Relaxed surfaces of Ir (P-3m1)

Miller indices refer to the conventional cell with roughly a = 2.7 Å, c = 24.4 Å. A slab's termination, or an adsorbate's site, needn't be the most stable one. Unless it was free, the lattice is the bulk crystal's, which may come from another functional.

A (01-13) slab (Ir55), relaxed in r2SCAN:
55
Lattice="2.7181 0 0 -1.3591 25.4357 0 0 0 24.7445" pbc="T T F"
Ir 1.358 13.053 7.331
Ir 0 15.396 7.429
Ir 1.359 17.72 7.534
Ir 0 20.069 7.673
Ir 1.359 22.407 7.794
Ir 0 24.755 7.91
Ir 0 1.666 8.029
Ir 1.359 4.015 8.15
Ir 0 6.364 8.274
Ir 1.359 8.711 8.383
Ir 0 11.04 8.436
Ir 0 13.69 9.483
Ir 1.359 16.052 9.642
Ir 0 18.381 9.75
Ir 1.359 20.732 9.882
Ir 0 23.082 10.004
Ir 1.359 25.427 10.12
Ir 1.359 2.335 10.236
Ir 0 4.684 10.357
Ir 1.359 7.044 10.484
Ir 0 9.392 10.597
Ir 1.359 11.729 10.741
Ir 1.359 14.356 11.724
Ir 0 16.714 11.891
Ir 1.359 19.057 12.003
Ir 0 21.398 12.135
Ir 1.359 23.744 12.255
Ir 1.359 0.654 12.372
Ir 0 2.998 12.489
Ir 1.359 5.344 12.61
Ir 0 7.686 12.742
Ir 1.359 10.029 12.854
Ir 0 12.387 13.02
Ir 0 15.013 14.003
Ir 1.359 17.35 14.147
Ir 0 19.699 14.26
Ir 1.359 22.059 14.387
Ir 0 24.408 14.508
Ir 0 1.315 14.625
Ir 1.359 3.661 14.741
Ir 0 6.011 14.862
Ir 1.359 8.361 14.994
Ir 0 10.691 15.103
Ir 1.359 13.053 15.261
Ir 1.359 15.703 16.309
Ir 0 18.032 16.361
Ir 1.359 20.379 16.471
Ir 0 22.728 16.594
Ir 1.359 25.077 16.716
Ir 1.359 1.988 16.835
Ir 0 4.336 16.95
Ir 1.359 6.674 17.072
Ir 0 9.023 17.211
Ir 1.359 11.347 17.316
Ir 0.001 13.69 17.414

A (0001) slab (Ir11), relaxed in r2SCAN:
11
Lattice="2.7181 0 0 -1.3591 2.3539 0 0 0 36.5042" pbc="T T F"
Ir 0 1.569 7.21
Ir 1.359 0.785 9.383
Ir 0 0 11.587
Ir 0 1.569 13.815
Ir 1.359 0.785 16.035
Ir 0 0 18.252
Ir 0 1.569 20.469
Ir 1.359 0.785 22.689
Ir 0 0 24.917
Ir 0 1.569 27.121
Ir 1.359 0.785 29.294

A (01-15) slab (Ir55), relaxed in r2SCAN:
55
Lattice="2.7181 0 0 -1.3591 27.1225 0 0 0 25.3606" pbc="T T F"
Ir 0 10.572 7.3
Ir 1.359 8.31 7.504
Ir 0 6.004 7.754
Ir 1.359 3.652 7.994
Ir 0 1.321 8.24
Ir 0 26.097 8.482
Ir 1.359 23.758 8.735
Ir 0 21.393 8.998
Ir 1.359 11.766 9.23
Ir 1.359 19.062 9.254
Ir 0 16.706 9.514
Ir 0 9.371 9.579
Ir 1.359 14.402 9.727
Ir 1.359 7.016 9.843
Ir 0 4.679 10.062
Ir 1.359 2.337 10.317
Ir 1.359 27.116 10.559
Ir 0 24.777 10.81
Ir 1.359 22.434 11.05
Ir 0 20.074 11.328
Ir 0 12.717 11.366
Ir 1.359 17.726 11.587
Ir 1.359 10.389 11.678
Ir 0 15.39 11.838
Ir 0 8.054 11.923
Ir 1.359 5.705 12.192
Ir 0 3.363 12.435
Ir 1.359 1.021 12.68
Ir 1.359 25.803 12.925
Ir 0 23.461 13.169
Ir 1.359 21.112 13.438
Ir 1.359 13.776 13.522
Ir 0 18.776 13.682
Ir 0 11.439 13.773
Ir 1.359 9.092 14.033
Ir 1.359 16.448 13.994
Ir 0 6.731 14.31
Ir 1.359 4.389 14.55
Ir 0 2.049 14.801
Ir 0 26.829 15.044
Ir 1.359 24.486 15.298
Ir 0 22.15 15.518
Ir 0 14.763 15.633
Ir 1.359 12.459 15.847
Ir 1.359 19.794 15.781
Ir 0 10.103 16.107
Ir 0 17.4 16.13
Ir 1.359 7.773 16.363
Ir 0 5.408 16.625
Ir 1.359 3.069 16.879
Ir 0 0.722 17.12
Ir 0 25.514 17.366
Ir 1.359 23.161 17.607
Ir 0 20.855 17.856
Ir 1.359 18.593 18.061

A (10-17) slab (Ir66), relaxed in r2SCAN:
66
Lattice="2.7181 0 0 1.3591 29.4723 0 0 0 24.6866" pbc="T T F"
Ir 2.717 5.638 7.337
Ir 2.718 8.39 7.272
Ir 2.718 0.178 7.435
Ir 2.718 2.904 7.376
Ir 1.359 26.929 7.496
Ir 1.359 21.498 7.616
Ir 1.359 24.215 7.558
Ir 1.359 16.052 7.732
Ir 1.359 18.776 7.673
Ir 1.359 10.596 7.76
Ir 1.359 13.308 7.797
Ir 1.358 7.019 9.108
Ir 1.359 1.582 9.218
Ir 1.358 4.293 9.16
Ir 2.718 25.614 9.345
Ir 2.718 28.331 9.275
Ir 2.718 22.896 9.403
Ir 2.718 17.452 9.514
Ir 2.718 20.178 9.457
Ir 2.718 12.021 9.638
Ir 2.718 14.728 9.568
Ir 2.718 9.33 9.736
Ir 2.718 2.983 11.122
Ir 2.717 5.688 11.072
Ir 2.718 0.266 11.187
Ir 1.359 27.015 11.25
Ir 1.359 24.296 11.31
Ir 1.359 18.859 11.42
Ir 1.359 21.578 11.368
Ir 1.359 16.139 11.475
Ir 1.36 10.711 11.599
Ir 1.359 13.424 11.551
Ir 1.359 7.999 11.654
Ir 1.359 4.365 13.032
Ir 1.358 1.653 13.087
Ir 2.718 28.412 13.135
Ir 2.718 25.697 13.211
Ir 2.718 20.258 13.319
Ir 2.718 22.977 13.266
Ir 2.718 14.821 13.437
Ir 2.719 17.539 13.376
Ir 2.718 12.098 13.5
Ir 2.719 6.675 13.615
Ir 2.718 9.381 13.565
Ir 2.718 0.343 15.048
Ir 2.718 3.033 14.95
Ir 1.359 27.107 15.119
Ir 1.359 21.658 15.23
Ir 1.359 24.384 15.173
Ir 1.359 16.222 15.342
Ir 1.359 18.94 15.284
Ir 1.36 13.505 15.412
Ir 1.36 8.07 15.527
Ir 1.359 10.781 15.469
Ir 1.36 5.345 15.578
Ir 1.359 1.767 16.926
Ir 2.718 28.528 16.889
Ir 2.718 23.06 17.014
Ir 2.718 25.784 16.954
Ir 2.719 17.621 17.128
Ir 2.718 20.338 17.071
Ir 2.718 14.907 17.19
Ir 2.719 6.725 17.35
Ir 2.718 9.459 17.311
Ir 2.719 12.185 17.252
Ir 2.719 3.973 17.415

A (01-16) slab (Ir66), relaxed in r2SCAN:
66
Lattice="2.7181 0 0 0 28.2238 0 0 0 28.818" pbc="T T F"
Ir 0 10.274 7.324
Ir 1.359 8.024 7.678
Ir 0 5.754 8.102
Ir 1.359 3.429 8.522
Ir 0 1.128 8.942
Ir 1.359 11.514 9.228
Ir 1.359 27.033 9.369
Ir 0 9.235 9.684
Ir 0 24.715 9.797
Ir 1.359 6.934 10.112
Ir 1.359 22.395 10.24
Ir 0 4.613 10.503
Ir 0 20.092 10.671
Ir 1.359 2.298 10.936
Ir 0 12.806 11.142
Ir 1.359 17.766 11.1
Ir 0 28.21 11.358
Ir 0 15.484 11.479
Ir 1.359 10.466 11.683
Ir 1.359 25.894 11.779
Ir 0 8.137 12.105
Ir 0 23.57 12.221
Ir 1.359 5.806 12.54
Ir 1.359 21.245 12.671
Ir 0 3.49 12.961
Ir 0 18.934 13.093
Ir 1.359 13.929 13.231
Ir 1.359 1.174 13.384
Ir 1.359 16.624 13.515
Ir 0 11.645 13.698
Ir 0 27.076 13.811
Ir 1.359 9.32 14.136
Ir 1.359 24.765 14.23
Ir 0 6.993 14.588
Ir 0 22.438 14.682
Ir 1.359 4.682 15.007
Ir 1.359 20.112 15.12
Ir 0 15.133 15.303
Ir 0 2.36 15.434
Ir 0 17.829 15.587
Ir 1.359 12.823 15.725
Ir 1.359 0.044 15.857
Ir 0 10.512 16.147
Ir 0 25.951 16.278
Ir 1.359 8.187 16.597
Ir 1.359 23.62 16.713
Ir 0 5.864 17.039
Ir 0 21.292 17.135
Ir 1.359 16.273 17.339
Ir 1.359 3.547 17.46
Ir 0 13.992 17.718
Ir 1.359 18.951 17.676
Ir 0 1.236 17.882
Ir 1.359 11.666 18.147
Ir 1.359 27.145 18.315
Ir 0 9.362 18.578
Ir 0 24.823 18.706
Ir 1.359 7.042 19.021
Ir 1.359 22.523 19.134
Ir 0 4.725 19.449
Ir 0 20.244 19.59
Ir 1.359 2.406 19.876
Ir 0 0.104 20.296
Ir 1.359 26.004 20.716
Ir 0 23.734 21.14
Ir 1.359 21.483 21.494

A (01-12) slab (Ir110), relaxed in r2SCAN:
110
Lattice="2.7181 0 0 0 49.7703 0 0 0 25.8772" pbc="T T F"
Ir 0 0.118 7.305
Ir 1.359 2.34 7.597
Ir 1.359 27.334 7.632
Ir 0 4.642 7.927
Ir 0 13.685 7.879
Ir 0 29.554 7.929
Ir 0 38.58 7.876
Ir 1.359 16.011 8.174
Ir 1.359 40.905 8.176
Ir 1.359 6.972 8.262
Ir 1.359 31.858 8.258
Ir 0 18.32 8.485
Ir 0 43.206 8.487
Ir 0 9.278 8.577
Ir 0 34.189 8.577
Ir 1.359 11.592 8.828
Ir 1.359 20.645 8.831
Ir 1.359 36.486 8.827
Ir 1.359 45.545 8.839
Ir 0 47.852 9.077
Ir 0 22.974 9.166
Ir 1.359 25.293 9.406
Ir 1.359 0.416 9.517
Ir 0 27.625 9.844
Ir 0 2.786 9.867
Ir 1.359 14.133 10.076
Ir 1.359 39.019 10.077
Ir 1.359 5.098 10.182
Ir 1.359 29.999 10.197
Ir 0 16.469 10.435
Ir 0 41.354 10.436
Ir 0 7.432 10.526
Ir 0 32.324 10.516
Ir 1.359 9.767 10.839
Ir 1.359 18.777 10.751
Ir 1.359 34.647 10.843
Ir 1.359 43.676 10.75
Ir 0 21.116 11.088
Ir 0 46.008 11.096
Ir 0 12.076 11.185
Ir 0 36.965 11.185
Ir 1.359 23.451 11.423
Ir 1.359 48.328 11.413
Ir 0 25.768 11.739
Ir 0 0.9 11.808
Ir 1.359 28.109 12.135
Ir 1.359 3.228 12.16
Ir 0 14.591 12.368
Ir 0 39.478 12.369
Ir 0 5.56 12.48
Ir 0 30.438 12.485
Ir 1.359 16.921 12.733
Ir 1.359 41.805 12.732
Ir 1.359 7.869 12.828
Ir 1.359 32.765 12.819
Ir 0 19.243 13.049
Ir 0 10.19 13.144
Ir 0 35.077 13.145
Ir 0 44.117 13.058
Ir 1.359 21.552 13.398
Ir 1.359 46.444 13.392
Ir 1.359 12.52 13.509
Ir 1.359 37.404 13.508
Ir 0 23.884 13.718
Ir 0 48.773 13.742
Ir 1.359 1.344 14.138
Ir 1.359 26.211 14.069
Ir 0 3.66 14.454
Ir 0 28.554 14.464
Ir 1.359 15.036 14.692
Ir 1.359 39.917 14.692
Ir 1.359 5.996 14.789
Ir 1.359 30.874 14.781
Ir 0 17.345 15.038
Ir 0 42.235 15.034
Ir 0 8.335 15.126
Ir 0 33.206 15.127
Ir 1.359 10.643 15.443
Ir 1.359 19.68 15.352
Ir 1.359 35.528 15.441
Ir 1.359 44.558 15.361
Ir 0 22.013 15.696
Ir 0 46.883 15.68
Ir 0 12.979 15.801
Ir 0 37.863 15.8
Ir 1.359 24.326 16.01
Ir 1.359 49.257 16.033
Ir 0 26.696 16.36
Ir 0 1.819 16.471
Ir 1.359 4.138 16.712
Ir 1.359 29.03 16.8
Ir 0 6.467 17.046
Ir 0 15.52 17.049
Ir 0 31.337 17.038
Ir 0 40.396 17.05
Ir 1.359 17.833 17.3
Ir 1.359 42.693 17.3
Ir 1.359 8.791 17.392
Ir 1.359 33.676 17.39
Ir 0 20.14 17.615
Ir 0 45.024 17.619
Ir 0 11.101 17.703
Ir 0 35.977 17.701
Ir 1.359 47.328 17.948
Ir 1.359 13.427 17.998
Ir 1.359 22.47 17.95
Ir 1.359 38.302 18.002
Ir 0 49.549 18.245
Ir 0 24.772 18.28
Ir 1.359 26.994 18.572

A (01-12) slab (Ir55), relaxed in r2SCAN with the first 19 atoms held:
55
Lattice="2.7181 0 0 0 24.8851 0 0 0 25.67" pbc="T T F"
Ir 0 23.001 10.875
Ir 1.359 0.445 11.225
Ir 0 2.775 11.576
Ir 1.359 14.142 11.783
Ir 1.359 5.103 11.926
Ir 0 16.466 12.134
Ir 0 7.435 12.276
Ir 1.359 18.786 12.486
Ir 1.359 9.755 12.628
Ir 0 21.118 12.836
Ir 0 12.079 12.979
Ir 1.359 23.447 13.186
Ir 0 0.891 13.537
Ir 1.359 3.22 13.887
Ir 0 14.587 14.094
Ir 0 5.548 14.238
Ir 1.359 16.911 14.446
Ir 1.359 7.88 14.587
Ir 0 19.231 14.798
Ir 1.359 13.244 7.301
Ir 1.359 4.327 7.434
Ir 0 15.57 7.588
Ir 0 6.55 7.729
Ir 1.359 17.881 7.911
Ir 1.359 8.856 8.045
Ir 0 11.168 8.288
Ir 0 20.214 8.272
Ir 1.359 22.529 8.615
Ir 0 24.869 8.966
Ir 1.359 2.295 9.224
Ir 0 13.678 9.501
Ir 0 4.614 9.642
Ir 1.359 16.02 9.844
Ir 1.359 7.007 9.995
Ir 0 18.337 10.177
Ir 0 9.329 10.311
Ir 1.359 20.663 10.536
Ir 1.359 11.63 10.644
Ir 0 10.198 14.917
Ir 1.359 21.572 15.139
Ir 1.359 12.55 15.253
Ir 0 23.894 15.493
Ir 1.359 1.324 15.821
Ir 0 3.706 16.17
Ir 1.359 15.07 16.464
Ir 1.359 6.025 16.581
Ir 0 17.373 16.718
Ir 0 8.345 16.85
Ir 1.359 19.704 17.057
Ir 1.359 10.665 17.168
Ir 0 22.013 17.403
Ir 0 12.988 17.45
Ir 1.359 24.346 17.749
Ir 0 1.769 18.088
Ir 1.359 3.991 18.38

A (01-17) slab (Ir66), relaxed in r2SCAN:
66
Lattice="2.7181 0 0 -1.3591 29.4723 0 0 0 29.9757" pbc="T T F"
Ir 0 9.957 7.334
Ir 1.359 7.735 7.834
Ir 0 5.497 8.414
Ir 1.359 3.208 8.994
Ir 1.359 11.318 9.156
Ir 0 0.947 9.576
Ir 0 9.065 9.75
Ir 0 28.136 10.165
Ir 1.359 6.805 10.34
Ir 1.359 25.854 10.753
Ir 0 4.526 10.889
Ir 0 12.644 11.05
Ir 0 23.58 11.359
Ir 1.359 2.251 11.486
Ir 1.359 10.411 11.676
Ir 1.359 21.308 11.98
Ir 1.359 29.449 12.067
Ir 0 8.151 12.247
Ir 0 19.018 12.557
Ir 0 27.17 12.649
Ir 1.359 5.853 12.842
Ir 1.359 14.078 12.931
Ir 1.359 16.793 13.073
Ir 1.359 24.889 13.257
Ir 0 3.582 13.424
Ir 0 11.808 13.582
Ir 0 22.608 13.872
Ir 1.359 1.306 14.005
Ir 1.359 9.49 14.19
Ir 1.359 20.32 14.462
Ir 1.359 28.496 14.598
Ir 0 7.202 14.801
Ir 0 15.361 14.885
Ir 0 18.059 15.091
Ir 0 26.218 15.175
Ir 1.359 4.925 15.377
Ir 1.359 13.1 15.513
Ir 1.359 23.931 15.786
Ir 0 2.642 15.971
Ir 0 10.813 16.104
Ir 0 21.613 16.394
Ir 1.359 0.367 16.552
Ir 1.359 8.531 16.718
Ir 1.359 16.627 16.903
Ir 1.359 19.342 17.045
Ir 1.359 27.568 17.133
Ir 0 6.25 17.327
Ir 0 14.403 17.419
Ir 0 25.27 17.729
Ir 1.359 3.971 17.909
Ir 1.359 12.113 17.995
Ir 1.359 23.01 18.3
Ir 0 1.697 18.489
Ir 0 9.841 18.617
Ir 0 20.777 18.926
Ir 0 28.895 19.087
Ir 1.359 7.566 19.222
Ir 1.359 26.615 19.635
Ir 0 5.284 19.81
Ir 0 24.356 20.225
Ir 1.359 3.001 20.399
Ir 1.359 22.102 20.82
Ir 0 0.74 20.982
Ir 0 27.924 21.562
Ir 1.359 25.685 22.142
Ir 0 23.463 22.642

A (01-17) slab (Ir66), relaxed in r2SCAN:
66
Lattice="2.7181 0 0 -1.3591 29.4723 0 0 0 26.0724" pbc="T T F"
Ir 0 10.007 7.322
Ir 0 20.807 7.506
Ir 0 29.031 7.698
Ir 1.359 7.804 7.849
Ir 1.359 18.605 8.046
Ir 1.359 26.831 8.219
Ir 0 5.575 8.423
Ir 0 16.353 8.63
Ir 0 24.6 8.778
Ir 1.359 3.289 8.997
Ir 1.359 11.432 9.073
Ir 1.359 14.111 9.176
Ir 1.359 22.287 9.244
Ir 0 1.022 9.438
Ir 0 9.131 9.762
Ir 0 19.964 9.938
Ir 0 28.172 10.129
Ir 1.359 6.849 10.358
Ir 1.359 17.681 10.545
Ir 1.359 25.852 10.716
Ir 0 4.565 10.898
Ir 0 12.682 11.028
Ir 0 15.4 11.113
Ir 0 23.563 11.235
Ir 1.359 2.261 11.476
Ir 1.359 10.432 11.696
Ir 1.359 21.295 11.855
Ir 1.359 29.455 12.067
Ir 0 8.15 12.269
Ir 0 19.013 12.438
Ir 0 27.18 12.614
Ir 1.359 5.866 12.85
Ir 1.359 14.041 13.025
Ir 1.359 16.748 13.048
Ir 1.359 24.922 13.222
Ir 0 3.608 13.458
Ir 0 11.775 13.634
Ir 0 22.639 13.804
Ir 1.359 1.333 14.005
Ir 1.359 9.493 14.218
Ir 1.359 20.356 14.376
Ir 1.359 28.527 14.596
Ir 0 7.225 14.837
Ir 0 15.388 14.96
Ir 0 18.106 15.044
Ir 0 26.224 15.175
Ir 1.359 4.936 15.357
Ir 1.359 13.108 15.527
Ir 1.359 23.939 15.714
Ir 0 2.616 15.944
Ir 0 10.824 16.135
Ir 0 21.658 16.311
Ir 1.359 0.294 16.634
Ir 1.359 8.501 16.828
Ir 1.359 16.677 16.896
Ir 1.359 19.356 16.999
Ir 1.359 27.499 17.075
Ir 0 6.189 17.294
Ir 0 14.435 17.443
Ir 0 25.214 17.649
Ir 1.359 3.958 17.853
Ir 1.359 12.183 18.026
Ir 1.359 22.984 18.223
Ir 0 1.758 18.375
Ir 0 9.981 18.567
Ir 0 20.782 18.751

A (10-16) slab (Ir66), relaxed in r2SCAN with the first 24 atoms held:
66
Lattice="2.7181 0 0 0 28.2238 0 0 0 26.3002" pbc="T T F"
Ir 1.359 1.881 10.988
Ir 1.359 27.398 11.236
Ir 1.359 24.69 11.483
Ir 1.359 21.982 11.731
Ir 1.359 19.275 11.978
Ir 1.359 16.564 12.224
Ir 0 8.818 12.279
Ir 0 6.115 12.529
Ir 1.359 13.864 12.476
Ir 1.359 11.16 12.726
Ir 0 3.414 12.78
Ir 0 0.703 13.026
Ir 0 26.22 13.274
Ir 0 23.512 13.521
Ir 0 20.804 13.769
Ir 0 18.097 14.016
Ir 1.359 7.64 14.317
Ir 0 15.386 14.262
Ir 0 12.686 14.514
Ir 1.359 4.937 14.567
Ir 1.359 2.236 14.818
Ir 0 9.982 14.764
Ir 1.359 27.749 15.064
Ir 1.359 25.042 15.312
Ir 1.359 1.514 7.329
Ir 1.359 27.047 7.518
Ir 1.359 24.352 7.741
Ir 1.359 21.633 7.994
Ir 1.359 18.924 8.243
Ir 0 11.25 8.313
Ir 1.359 16.192 8.496
Ir 0 8.498 8.568
Ir 1.359 13.485 8.649
Ir 0 5.776 8.799
Ir 0 3.097 8.894
Ir 0 0.326 9.221
Ir 0 25.847 9.442
Ir 0 23.163 9.671
Ir 0 20.446 9.924
Ir 1.359 10.007 10.237
Ir 0 17.731 10.167
Ir 0 15.033 10.422
Ir 1.359 7.285 10.48
Ir 1.359 4.571 10.718
Ir 0 12.354 10.709
Ir 1.359 22.354 15.58
Ir 1.359 19.631 15.815
Ir 1.359 16.923 16.078
Ir 0 6.441 16.334
Ir 1.359 14.212 16.323
Ir 0 3.763 16.629
Ir 1.359 11.508 16.569
Ir 1.359 8.79 16.805
Ir 0 1.086 16.865
Ir 0 26.602 17.082
Ir 0 23.824 17.402
Ir 0 21.152 17.499
Ir 0 18.453 17.75
Ir 0 15.734 18.004
Ir 0 13.017 18.25
Ir 1.359 5.323 18.391
Ir 0 10.291 18.479
Ir 1.359 2.601 18.553
Ir 0 7.554 18.734
Ir 1.359 28.109 18.783
Ir 1.359 25.409 18.969

A (01-11) slab (Ir55), relaxed in r2SCAN:
55
Lattice="2.7181 0 0 -1.3591 24.5489 0 0 0 26.1061" pbc="T T F"
Ir 0 4.677 7.311
Ir 1.359 6.863 7.812
Ir 1.359 22.595 7.943
Ir 0 13.562 8.018
Ir 0 9.128 8.327
Ir 1.359 0.235 8.441
Ir 1.359 15.849 8.528
Ir 1.359 11.403 8.792
Ir 0 2.496 8.879
Ir 0 18.123 9.049
Ir 1.359 4.773 9.542
Ir 1.359 20.402 9.514
Ir 0 7.105 10.116
Ir 0 22.687 10.172
Ir 1.359 13.789 10.251
Ir 1.359 9.377 10.626
Ir 0 0.47 10.74
Ir 0 16.091 10.815
Ir 1.359 2.737 11.25
Ir 0 11.641 11.18
Ir 1.359 18.371 11.345
Ir 0 5.026 11.859
Ir 0 20.644 11.881
Ir 1.359 7.311 12.438
Ir 1.359 22.933 12.499
Ir 0 14.033 12.566
Ir 0 9.595 12.958
Ir 1.359 0.677 13.053
Ir 1.359 16.308 13.148
Ir 1.359 11.87 13.54
Ir 0 2.97 13.608
Ir 0 18.593 13.668
Ir 1.359 5.259 14.225
Ir 1.359 20.877 14.247
Ir 0 7.532 14.761
Ir 1.359 14.262 14.926
Ir 0 23.167 14.856
Ir 1.359 9.812 15.291
Ir 0 0.884 15.366
Ir 0 16.526 15.481
Ir 1.359 3.216 15.934
Ir 0 12.114 15.855
Ir 1.359 18.798 15.99
Ir 0 5.501 16.592
Ir 0 21.131 16.565
Ir 1.359 7.78 17.058
Ir 1.359 23.408 17.227
Ir 0 14.5 17.314
Ir 0 10.054 17.578
Ir 1.359 1.12 17.665
Ir 1.359 16.776 17.779
Ir 1.359 12.341 18.088
Ir 0 3.308 18.163
Ir 0 19.04 18.294
Ir 1.359 21.226 18.795

A (02-23) slab (Ir99), relaxed in r2SCAN with the first 39 atoms held:
99
Lattice="2.7181 0 0 -1.3591 49.3791 0 0 0 25.6888" pbc="T T F"
Ir 1.359 15.96 10.901
Ir 1.359 27.168 10.867
Ir 0 9.234 11.08
Ir 1.359 47.405 11.114
Ir 0 29.477 11.326
Ir 0 18.262 11.361
Ir 1.359 11.539 11.54
Ir 1.359 0.337 11.573
Ir 0 38.513 11.606
Ir 1.359 20.575 11.819
Ir 1.359 31.791 11.784
Ir 0 2.647 12.032
Ir 1.359 40.818 12.066
Ir 0 34.092 12.245
Ir 0 22.884 12.279
Ir 1.359 4.956 12.491
Ir 0 43.119 12.526
Ir 1.359 25.194 12.738
Ir 1.359 36.397 12.704
Ir 1.359 13.992 12.771
Ir 0 7.27 12.949
Ir 1.359 45.433 12.984
Ir 0 16.297 13.23
Ir 0 27.505 13.197
Ir 1.359 9.571 13.41
Ir 0 47.742 13.443
Ir 1.359 18.598 13.691
Ir 1.359 29.814 13.656
Ir 0 0.673 13.902
Ir 0 11.876 13.869
Ir 1.359 38.85 13.936
Ir 0 20.912 14.149
Ir 0 32.127 14.114
Ir 1.359 2.984 14.361
Ir 0 41.155 14.395
Ir 1.359 23.221 14.608
Ir 1.359 34.429 14.574
Ir 0 5.293 14.821
Ir 1.359 43.456 14.856
Ir 1.359 20.026 7.295
Ir 0 22.232 7.697
Ir 1.359 24.517 8.138
Ir 1.359 13.3 8.256
Ir 0 6.693 8.424
Ir 1.359 44.859 8.468
Ir 0 15.604 8.644
Ir 0 26.832 8.588
Ir 1.359 8.903 8.794
Ir 0 47.07 8.843
Ir 1.36 17.902 8.986
Ir 1.359 29.126 9.047
Ir 0 11.175 9.161
Ir 1.359 49.364 9.292
Ir 1.359 38.15 9.407
Ir 0 20.195 9.516
Ir 0 31.431 9.507
Ir 1.359 2.301 9.756
Ir 0 40.475 9.793
Ir 1.359 33.741 9.943
Ir 1.359 22.56 9.981
Ir 0 4.584 10.105
Ir 1.359 42.752 10.117
Ir 0 36.022 10.294
Ir 0 24.867 10.412
Ir 0.001 13.631 10.476
Ir 1.359 6.893 10.644
Ir 0 45.053 10.697
Ir 0 36.762 14.982
Ir 0 14.319 15.125
Ir 0 25.519 15.061
Ir 1.359 7.608 15.285
Ir 0 45.802 15.392
Ir 1.359 16.604 15.544
Ir 1.359 27.828 15.494
Ir 0 9.901 15.718
Ir 1.359 48.09 15.721
Ir 0 18.965 15.986
Ir 0 30.194 15.963
Ir 1.359 1.026 16.189
Ir 1.359 12.226 16.171
Ir 0.001 39.214 16.332
Ir 1.359 21.27 16.527
Ir 1.359 32.492 16.494
Ir 0 3.336 16.644
Ir 1.359 41.481 16.694
Ir 0 34.79 16.828
Ir 0 23.554 16.884
Ir 1.359 5.639 17.096
Ir 0 43.702 17.065
Ir 1.359 37.087 17.212
Ir 1.359 25.874 17.338
Ir 1.359 14.68 17.489
Ir 0 7.953 17.564
Ir 0 16.953 17.836
Ir 0 28.159 17.777
Ir 1.359 10.251 17.993
Ir 1.359 19.159 18.209
Ir 1.359 30.368 18.179
Ir 0 12.549 18.394

A (10-18) slab (Ir66), relaxed in r2SCAN with the first 25 atoms held:
66
Lattice="2.7181 0 0 0 30.8502 0 0 0 25.3976" pbc="T T F"
Ir 0 5.78 10.78
Ir 0 8.492 10.889
Ir 0 11.202 10.996
Ir 0 13.922 11.111
Ir 0 16.638 11.223
Ir 0 19.355 11.335
Ir 0 22.072 11.448
Ir 0 24.788 11.56
Ir 0 27.508 11.675
Ir 0 30.218 11.782
Ir 0 2.08 11.891
Ir 1.359 4.343 12.644
Ir 1.359 7.056 12.754
Ir 1.359 9.765 12.861
Ir 1.359 12.485 12.975
Ir 1.359 15.201 13.087
Ir 1.359 17.918 13.2
Ir 1.359 20.635 13.313
Ir 1.359 23.351 13.425
Ir 1.359 26.071 13.539
Ir 1.359 28.781 13.646
Ir 1.359 0.643 13.756
Ir 0 2.906 14.509
Ir 0 5.619 14.618
Ir 0 8.328 14.725
Ir 0 11.364 7.338
Ir 0 14.072 7.386
Ir 0 16.778 7.472
Ir 0 19.513 7.585
Ir 0 22.228 7.702
Ir 0 24.941 7.81
Ir 0 27.663 7.922
Ir 0 30.384 8.037
Ir 0 2.263 8.161
Ir 0 5.022 8.269
Ir 1.359 7.195 8.92
Ir 1.359 9.854 8.989
Ir 1.359 12.65 9.16
Ir 1.359 15.377 9.245
Ir 1.359 18.074 9.335
Ir 1.359 20.789 9.455
Ir 1.359 23.515 9.571
Ir 1.359 26.228 9.673
Ir 1.359 28.949 9.795
Ir 1.359 0.811 9.902
Ir 1.359 3.531 10.015
Ir 0 11.045 14.859
Ir 0 13.765 14.966
Ir 0 16.482 15.082
Ir 0 19.195 15.192
Ir 0 21.919 15.304
Ir 0 24.645 15.429
Ir 0 27.345 15.519
Ir 0 30.049 15.577
Ir 1.359 1.514 16.418
Ir 1.359 4.181 16.37
Ir 1.359 6.889 16.486
Ir 1.359 9.605 16.606
Ir 1.359 12.329 16.72
Ir 1.359 15.048 16.837
Ir 1.359 17.766 16.95
Ir 1.359 20.483 17.059
Ir 1.359 23.199 17.173
Ir 1.359 25.95 17.285
Ir 1.359 28.65 17.45
Ir 0 30.825 18.056

A (10-18) slab (Ir66), relaxed in r2SCAN with the first 26 atoms held:
66
Lattice="2.7181 0 0 0 30.8502 0 0 0 25.3951" pbc="T T F"
Ir 0 8.328 10.662
Ir 0 11.048 10.777
Ir 0 13.764 10.889
Ir 0 16.481 11.002
Ir 0 19.198 11.114
Ir 0 21.914 11.226
Ir 0 24.634 11.341
Ir 0 27.344 11.448
Ir 0 30.057 11.558
Ir 1.359 1.469 12.31
Ir 1.359 4.182 12.42
Ir 1.359 6.892 12.527
Ir 1.359 9.611 12.642
Ir 1.359 12.327 12.754
Ir 1.359 15.044 12.866
Ir 1.359 17.761 12.979
Ir 1.359 20.478 13.091
Ir 1.359 23.197 13.206
Ir 1.359 25.907 13.313
Ir 1.359 28.62 13.422
Ir 0 0.032 14.175
Ir 0 2.745 14.284
Ir 0 5.455 14.391
Ir 0 8.174 14.506
Ir 0 10.89 14.618
Ir 0 13.607 14.731
Ir 0 16.65 7.343
Ir 0 19.357 7.387
Ir 0 22.056 7.473
Ir 0 24.787 7.585
Ir 0 27.509 7.701
Ir 0 30.241 7.831
Ir 0 2.141 7.945
Ir 1.359 4.306 8.577
Ir 1.359 7.031 8.792
Ir 1.359 9.768 8.912
Ir 1.359 12.481 9.027
Ir 1.359 15.15 8.991
Ir 1.359 17.941 9.164
Ir 1.359 20.656 9.251
Ir 1.359 23.35 9.334
Ir 1.359 26.071 9.453
Ir 1.359 28.786 9.566
Ir 1.359 0.659 9.687
Ir 0 2.922 10.477
Ir 0 5.616 10.524
Ir 0 16.324 14.87
Ir 0 19.047 14.97
Ir 0 21.767 15.094
Ir 0 24.477 15.195
Ir 0 27.168 15.265
Ir 1.359 29.432 16.049
Ir 1.359 1.287 16.154
Ir 1.359 3.992 16.233
Ir 1.359 6.797 16.42
Ir 1.359 9.455 16.366
Ir 1.359 12.167 16.484
Ir 1.359 14.879 16.608
Ir 1.359 17.614 16.729
Ir 1.359 20.331 16.842
Ir 1.359 23.073 16.95
Ir 1.359 25.777 17.155
Ir 0 27.944 17.788
Ir 0 30.707 17.902
Ir 0 2.579 18.011
Ir 0 5.291 18.051
